Relaxed crystal structures

TaMnSi2 (Cmcm), relaxed in r2SCAN:
{"group": "Cmcm", "cell": {"a": 2.813, "b": 5.277, "c": 15.38}, "sites": [["Ta", "4c", 0, 0.0033, 0.25], ["Mn", "4a", 0, 0, 0], ["Si", "8f", 0, 0.3235, 0.6142]]}

TaMnSi2 (Pbam), relaxed in r2SCAN:
{"group": "Pbam", "cell": {"a": 8.713, "b": 9.537, "c": 7.706}, "sites": [["Ta", "8i", 0.3291, 0.0462, 0.2427], ["Ta", "4g", 0.3306, 0.3202, 0], ["Mn", "4e", 0, 0, 0.2467], ["Mn", "8i", 0.0841, 0.2512, 0.2486], ["Si", "8i", 0.3323, 0.3172, 0.3476], ["Si", "4g", 0.1255, 0.1062, 0], ["Si", "4h", 0.1242, 0.1052, 0.5], ["Si", "4g", 0.0386, 0.3805, 0], ["Si", "4h", 0.0392, 0.3775, 0.5]]}

TaMnSi2 (Immm), relaxed in r2SCAN:
{"group": "Immm", "cell": {"a": 16.625, "b": 7.694, "c": 4.985}, "sites": [["Ta", "8n", 0.4069, 0.2629, 0], ["Ta", "4e", 0.1424, 0, 0], ["Mn", "8k", 0.25, 0.25, 0.25], ["Mn", "4g", 0, 0.2492, 0], ["Si", "8n", 0.1343, 0.3488, 0], ["Si", "4e", 0.3028, 0, 0], ["Si", "4f", 0.291, 0.5, 0], ["Si", "4i", 0, 0, 0.2583], ["Si", "4j", 0.5, 0, 0.2425]]}

TaMnSi2 (Pnma), relaxed in r2SCAN:
{"group": "Pbnm", "cell": {"a": 8.641, "b": 9.498, "c": 7.722}, "sites": [["Ta", "8d", 0.3298, 0.0458, 0.4785], ["Ta", "4c", 0.3353, 0.32, 0.25], ["Mn", "4a", 0, 0, 0], ["Mn", "8d", 0.0847, 0.2513, 0.5002], ["Si", "8d", 0.3316, 0.317, 0.5979], ["Si", "4c", 0.1163, 0.1063, 0.25], ["Si", "4c", 0.1365, 0.0965, 0.75], ["Si", "4c", 0.0262, 0.3752, 0.25], ["Si", "4c", 0.0549, 0.3829, 0.75]]}

TaMnSi2 (Cmmm), relaxed in r2SCAN:
{"group": "Cmmm", "cell": {"a": 16.68, "b": 4.99, "c": 7.689}, "sites": [["Ta", "8o", 0.4069, 0, 0.2414], ["Ta", "4g", 0.1369, 0, 0], ["Mn", "8m", 0.25, 0.25, 0.247], ["Mn", "4k", 0, 0, 0.2506], ["Si", "8o", 0.1353, 0, 0.3474], ["Si", "4g", 0.2955, 0, 0], ["Si", "4h", 0.2942, 0, 0.5], ["Si", "4i", 0, 0.2604, 0], ["Si", "4j", 0, 0.2581, 0.5]]}

TaMnSi2 (P21), relaxed in r2SCAN:
{"group": "P2_1", "cell": {"a": 4.861, "b": 4.891, "c": 4.863, "beta": 89.44}, "sites": [["Ta", "2a", 0.1383, 0.138, 0.8936], ["Mn", "2a", 0.6518, 0.3603, 0.6158], ["Si", "2a", 0.8287, 0.8453, 0.5881], ["Si", "2a", 0.3513, 0.6522, 0.8913]]}

TaMnSi2 (P21/m), no spin, relaxed in r2SCAN:
{"group": "P2_1/m", "cell": {"a": 6.06, "b": 3.053, "c": 6.158, "beta": 91.58}, "sites": [["Ta", "2e", 0.0197, 0.25, 0.2101], ["Mn", "2e", 0.4857, 0.25, 0.3043], ["Si", "2e", 0.2534, 0.25, 0.5864], ["Si", "2e", 0.6563, 0.25, 0.9558]]}
